Relaxed point defects in Y2CoOs3Si4 (C222)

Each is one defect in a periodic cell, named by the atoms that it adds and removes. Nearby atoms may have rearranged, and its site needn't be the most stable one. Unless it was free, the lattice is the bulk crystal's, which may come from another functional.

One Y vacancy (Co6Os18Si24Y11), relaxed in r2SCAN:
59
Lattice="0 -9.6534 0 8.6869 4.8267 0 0 0 11.5958" pbc="T T T"
Os 0.013 -4.828 0.025
Co 2.895 -4.803 0.003
Os 5.791 -4.827 0.015
Co 0.001 -0.024 0.003
Os 2.883 0.001 0.025
Co 5.791 0 0.014
Si 4.294 -5.995 1.42
Si 1.488 -3.659 1.411
Si 7.289 -3.659 1.42
Y 4.356 -2.407 1.447
Si 1.407 -1.168 1.411
Si 7.224 -1.17 1.429
Si 4.358 1.17 1.429
Y 7.227 2.407 1.447
Os 0.018 -4.809 2.883
Os 2.877 -4.827 2.891
Os 5.791 -4.827 2.887
Os 0.019 0 2.891
Os 2.877 -0.017 2.883
Os 5.791 0 2.895
Si 1.426 -8.482 4.365
Si 1.47 -5.998 4.365
Si 4.306 -3.679 4.369
Y 1.448 -2.413 4.373
Y 7.228 -2.416 4.361
Si 4.359 -1.159 4.369
Si 7.224 1.159 4.369
Y 4.354 2.416 4.361
Si 7.276 3.679 4.369
Co 0.005 -9.645 5.802
Os 0.004 -4.834 5.798
Co 2.891 -4.835 5.802
Os 5.791 -4.827 5.798
Os 2.892 0.008 5.798
Co 5.791 0 5.792
Y 1.448 -7.24 7.236
Si 4.317 -5.988 7.221
Si 1.476 -3.666 7.218
Si 7.265 -3.665 7.221
Y 4.337 -2.404 7.232
Si 1.42 -1.161 7.218
Si 7.207 -1.156 7.22
Si 4.376 1.156 7.22
Y 7.245 2.404 7.232
Os 0.005 -9.648 8.703
Os 0.007 -4.831 8.7
Os 2.89 -4.832 8.703
Os 5.791 -4.827 8.699
Os 2.889 0.004 8.7
Os 5.791 0 8.71
Y 1.448 -2.413 10.139
Si 1.419 -8.482 10.199
Si 1.477 -5.998 10.199
Si 4.317 -3.669 10.181
Y 7.231 -2.408 10.161
Si 4.359 -1.148 10.193
Si 7.224 1.148 10.193
Y 4.351 2.408 10.161
Si 7.266 3.669 10.181
